Relaxed crystal structures

Ba2Mn2SbAs3 (Imm2), relaxed in r2SCAN:
{"group": "Imm2", "cell": {"a": 23.675, "b": 4.267, "c": 4.265}, "sites": [["Ba", "4c", 0.1149, 0, 0], ["Mn", "4c", 0.25, 0, 0.4985], ["As", "4c", 0.3113, 0, -0.0017], ["As", "2a", 0, 0, 0.4964], ["Sb", "2b", 0, 0.5, 0.0947]]}

Sr2Mn2SbAs3 (Imm2), relaxed in r2SCAN:
{"group": "Imm2", "cell": {"a": 22.412, "b": 4.197, "c": 4.175}, "sites": [["Sr", "4c", 0.1141, 0, 0], ["Mn", "4c", 0.2498, 0, 0.5006], ["As", "4c", 0.3164, 0, 0.0005], ["As", "2a", 0, 0, 0.4988], ["Sb", "2b", 0, 0.5, 0.0811]]}

LaMnSiSb (I4/mmm), relaxed in r2SCAN:
{"group": "I4/mmm", "cell": {"a": 4.254, "c": 21.182}, "sites": [["La", "4e", 0, 0, 0.1254], ["Mn", "4d", 0, 0.5, 0.25], ["Si", "4e", 0, 0, 0.3154], ["Sb", "4c", 0, 0.5, 0]]}
